Relaxed surfaces of Ti3W2MoB4 (Amm2)

Miller indices refer to the conventional cell with roughly a = 3.2 Å, b = 8.4 Å, c = 8.4 Å. A slab's termination, or an adsorbate's site, needn't be the most stable one. Unless it was free, the lattice is the bulk crystal's, which may come from another functional.

A (113) slab (20 B, 5 Mo, 15 Ti and 10 W atoms), relaxed in r2SCAN with the first 29 atoms held:
50
Lattice="6.7832 0 0 2.908 8.2268 0 0 0 24.294" pbc="T T F"
B 6.166 1.482 6.236
Ti 8.506 7.421 6.186
B 3.354 3.752 6.389
W 1.319 0.248 6.496
Mo 1.19 2.949 6.602
Ti 4.524 5.768 6.621
B 2.299 5.03 6.747
Ti 3.741 1.474 6.86
B 6.268 7.388 6.869
W 5.406 3.375 7.409
Ti 7.112 5.418 8.079
B 7.447 7.814 8.15
B 1.896 1.746 8.316
Mo 6.407 1.052 8.508
W 2.753 6.581 8.488
Ti 3.005 3.854 8.674
B 7.495 3.139 8.758
B 4.851 5.337 8.874
Ti 5.184 7.692 8.907
W 3.949 1.486 9.547
Ti 5.628 3.509 10.205
B 5.97 5.864 10.206
B 3.314 8.064 10.347
Mo 7.834 7.352 10.496
Ti 1.5 1.927 10.644
W 8.058 4.636 10.566
B 6.02 1.215 10.793
B 3.357 3.412 10.926
Ti 3.708 5.771 10.937
W 5.367 7.78 11.617
B 4.479 3.965 12.246
Ti 4.123 1.582 12.251
B 8.616 6.135 12.4
Mo 6.37 5.429 12.481
W 6.573 2.698 12.621
Ti 2.913 8.226 12.657
B 7.43 7.535 12.855
B 1.865 1.46 12.972
Ti 2.208 3.849 13.005
W 3.895 5.855 13.796
B 2.993 2.028 14.342
Ti 5.586 7.864 14.313
Mo 4.873 3.473 14.412
B 7.131 4.21 14.588
W 5.124 0.81 14.689
Ti 8.157 6.328 14.669
B 5.982 5.527 14.768
Ti 0.74 1.888 14.945
B 3.152 7.781 14.904
W 2.509 3.889 15.484

A (113) slab with H added as an adsorbate (20 B, 1 H, 5 Mo, 15 Ti and 10 W atoms), relaxed in r2SCAN with the first 23 atoms held:
51
Lattice="6.7832 0 0 2.908 8.2268 0 0 0 24.294" pbc="T T F"
W 2.508 3.89 6.304
Ti 0.744 1.897 6.851
B 3.154 7.787 6.875
B 5.982 5.536 6.999
W 5.128 0.818 7.102
Ti 8.16 6.335 7.121
B 7.134 4.219 7.203
Mo 4.872 3.476 7.374
B 2.997 2.033 7.455
Ti 5.586 7.875 7.482
W 3.894 5.861 7.992
B 1.874 1.469 8.826
Ti 2.211 3.858 8.788
B 7.431 7.541 8.938
Ti 0.019 0.009 9.108
W 6.578 2.718 9.185
Mo 6.354 5.434 9.255
B 8.617 6.146 9.405
Ti 4.148 1.591 9.547
B 4.49 3.946 9.545
W 5.377 7.795 10.205
B 3.357 3.412 10.868
Ti 3.708 5.771 10.857
B 6.019 1.22 10.982
Ti 1.493 1.929 11.139
W 8.049 4.651 11.227
Mo 7.836 7.353 11.297
B 3.32 8.059 11.443
Ti 5.626 3.521 11.586
B 5.981 5.863 11.609
W 3.954 1.496 12.243
B 4.848 5.34 12.928
Ti 5.183 7.702 12.887
B 7.495 3.146 13.029
Ti 3.004 3.863 13.112
Mo 6.412 1.057 13.275
W 2.751 6.581 13.3
B 1.902 1.766 13.466
B 7.443 7.82 13.644
Ti 7.102 5.426 13.723
W 5.409 3.368 14.376
Ti 3.738 1.463 14.931
B 6.268 7.395 14.927
B 2.28 5.013 15.03
Mo 1.184 2.942 15.188
Ti 4.499 5.774 15.175
W 1.285 0.235 15.322
B 3.352 3.745 15.391
B 6.154 1.491 15.546
Ti 8.514 7.408 15.609
H 3.654 7.152 16.521

A (113) slab with H added as an adsorbate (20 B, 1 H, 5 Mo, 15 Ti and 10 W atoms), relaxed in r2SCAN with the first 29 atoms held:
51
Lattice="6.7832 0 0 2.908 8.2268 0 0 0 24.294" pbc="T T F"
B 6.166 1.482 6.236
Ti 8.506 7.421 6.186
B 3.354 3.752 6.389
W 1.319 0.248 6.496
Mo 1.19 2.949 6.602
Ti 4.524 5.768 6.621
B 2.299 5.03 6.747
Ti 3.741 1.474 6.86
B 6.268 7.388 6.869
W 5.406 3.375 7.409
Ti 7.112 5.418 8.079
B 7.447 7.814 8.15
B 1.896 1.746 8.316
Mo 6.407 1.052 8.508
W 2.753 6.581 8.488
Ti 3.005 3.854 8.674
B 7.495 3.139 8.758
B 4.851 5.337 8.874
Ti 5.184 7.692 8.907
W 3.949 1.486 9.547
Ti 5.628 3.509 10.205
B 5.97 5.864 10.206
B 3.314 8.064 10.347
Mo 7.834 7.352 10.496
Ti 1.5 1.927 10.644
W 8.058 4.636 10.566
B 6.02 1.215 10.793
B 3.357 3.412 10.926
Ti 3.708 5.771 10.937
W 5.366 7.777 11.623
Ti 4.12 1.583 12.244
B 4.48 3.962 12.241
B 8.615 6.134 12.406
Mo 6.375 5.426 12.478
W 6.579 2.698 12.619
Ti 6.781 0 12.658
B 7.425 7.532 12.854
B 1.871 1.445 12.985
Ti 2.212 3.848 13.004
W 3.88 5.861 13.803
B 2.998 2.027 14.332
Ti 5.585 7.838 14.342
Mo 4.88 3.462 14.4
B 7.138 4.199 14.577
W 5.124 0.801 14.668
B 5.956 5.475 14.737
Ti 8.131 6.324 14.689
B 3.158 7.78 14.896
Ti 0.757 1.889 14.96
W 2.533 3.892 15.474
H 7.101 7.751 15.658

A (113) slab with OH added as an adsorbate (20 B, 1 H, 5 Mo, 1 O, 15 Ti and 10 W atoms), relaxed in r2SCAN with the first 23 atoms held:
52
Lattice="6.7832 0 0 2.908 8.2268 0 0 0 24.294" pbc="T T F"
W 2.508 3.89 6.304
Ti 0.744 1.897 6.851
B 3.154 7.787 6.875
B 5.982 5.536 6.999
W 5.128 0.818 7.102
Ti 8.16 6.335 7.121
B 7.134 4.219 7.203
Mo 4.872 3.476 7.374
B 2.997 2.033 7.455
Ti 5.586 7.875 7.482
W 3.894 5.861 7.992
B 1.874 1.469 8.826
Ti 2.211 3.858 8.788
B 7.431 7.541 8.938
Ti 0.019 0.009 9.108
W 6.578 2.718 9.185
Mo 6.354 5.434 9.255
B 8.617 6.146 9.405
Ti 4.148 1.591 9.547
B 4.49 3.946 9.545
W 5.377 7.795 10.205
B 3.357 3.412 10.868
Ti 3.708 5.771 10.857
B 6.019 1.22 10.982
Ti 1.492 1.928 11.138
W 8.048 4.651 11.226
Mo 7.834 7.354 11.297
B 3.319 8.056 11.442
Ti 5.625 3.522 11.585
B 5.982 5.865 11.613
W 3.955 1.494 12.24
B 4.848 5.341 12.936
Ti 5.181 7.701 12.895
B 7.493 3.149 13.025
Ti 3.009 3.859 13.101
Mo 6.413 1.06 13.273
W 2.753 6.58 13.31
B 1.902 1.755 13.467
Ti 7.099 5.432 13.73
B 7.445 7.82 13.65
W 5.409 3.374 14.377
Ti 3.732 1.457 14.923
B 6.282 7.392 14.929
B 2.26 4.984 14.989
Mo 1.191 2.95 15.182
Ti 4.476 5.775 15.207
W 1.293 0.276 15.321
B 3.356 3.735 15.378
B 6.149 1.509 15.536
Ti 8.545 7.414 15.623
O 3.585 7.018 16.741
H 3.812 7.102 17.673

A (113) slab with OH added as an adsorbate (20 B, 1 H, 5 Mo, 1 O, 15 Ti and 10 W atoms), relaxed in r2SCAN with the first 29 atoms held:
52
Lattice="6.7832 0 0 2.908 8.2268 0 0 0 24.294" pbc="T T F"
B 6.166 1.482 6.236
Ti 8.506 7.421 6.186
B 3.354 3.752 6.389
W 1.319 0.248 6.496
Mo 1.19 2.949 6.602
Ti 4.524 5.768 6.621
B 2.299 5.03 6.747
Ti 3.741 1.474 6.86
B 6.268 7.388 6.869
W 5.406 3.375 7.409
Ti 7.112 5.418 8.079
B 7.447 7.814 8.15
B 1.896 1.746 8.316
Mo 6.407 1.052 8.508
W 2.753 6.581 8.488
Ti 3.005 3.854 8.674
B 7.495 3.139 8.758
B 4.851 5.337 8.874
Ti 5.184 7.692 8.907
W 3.949 1.486 9.547
Ti 5.628 3.509 10.205
B 5.97 5.864 10.206
B 3.314 8.064 10.347
Mo 7.834 7.352 10.496
Ti 1.5 1.927 10.644
W 8.058 4.636 10.566
B 6.02 1.215 10.793
B 3.357 3.412 10.926
Ti 3.708 5.771 10.937
W 5.369 7.771 11.626
Ti 4.119 1.58 12.244
B 4.478 3.957 12.24
B 8.616 6.135 12.414
Mo 6.38 5.426 12.485
W 6.577 2.695 12.611
Ti 6.782 0.003 12.652
B 7.425 7.531 12.869
B 1.867 1.447 12.974
Ti 2.211 3.842 13
W 3.878 5.857 13.811
B 2.973 2.039 14.32
Mo 4.875 3.424 14.409
Ti 5.562 7.866 14.357
B 7.142 4.195 14.586
W 5.134 0.811 14.681
B 5.9 5.387 14.689
Ti 8.138 6.336 14.72
B 3.201 7.784 14.886
Ti 0.739 1.87 14.953
W 2.524 3.896 15.465
O 7.001 7.652 15.929
H 6.89 7.734 16.879

A (113) slab with OH added as an adsorbate (20 B, 1 H, 5 Mo, 1 O, 15 Ti and 10 W atoms), relaxed in r2SCAN with the first 29 atoms held:
52
Lattice="6.7832 0 0 2.908 8.2268 0 0 0 24.294" pbc="T T F"
B 6.166 1.482 6.236
Ti 8.506 7.421 6.186
B 3.354 3.752 6.389
W 1.319 0.248 6.496
Mo 1.19 2.949 6.602
Ti 4.524 5.768 6.621
B 2.299 5.03 6.747
Ti 3.741 1.474 6.86
B 6.268 7.388 6.869
W 5.406 3.375 7.409
Ti 7.112 5.418 8.079
B 7.447 7.814 8.15
B 1.896 1.746 8.316
Mo 6.407 1.052 8.508
W 2.753 6.581 8.488
Ti 3.005 3.854 8.674
B 7.495 3.139 8.758
B 4.851 5.337 8.874
Ti 5.184 7.692 8.907
W 3.949 1.486 9.547
Ti 5.628 3.509 10.205
B 5.97 5.864 10.206
B 3.314 8.064 10.347
Mo 7.834 7.352 10.496
Ti 1.5 1.927 10.644
W 8.058 4.636 10.566
B 6.02 1.215 10.793
B 3.357 3.412 10.926
Ti 3.708 5.771 10.937
W 5.366 7.778 11.618
Ti 4.122 1.583 12.251
B 4.472 3.965 12.254
B 8.616 6.133 12.407
Mo 6.364 5.429 12.49
W 6.57 2.701 12.62
Ti 0.007 0.002 12.66
Ti 2.199 3.84 12.935
B 7.431 7.53 12.86
B 1.862 1.473 12.976
W 3.883 5.849 13.8
B 2.982 2.047 14.336
Ti 5.587 7.877 14.308
Mo 4.837 3.486 14.431
B 7.146 4.203 14.575
W 5.121 0.81 14.691
Ti 8.173 6.311 14.676
B 5.993 5.527 14.762
B 3.153 7.792 14.896
Ti 0.735 1.902 14.951
W 2.526 3.896 15.623
O 2.704 4.011 17.492
H 3.478 4.088 18.054
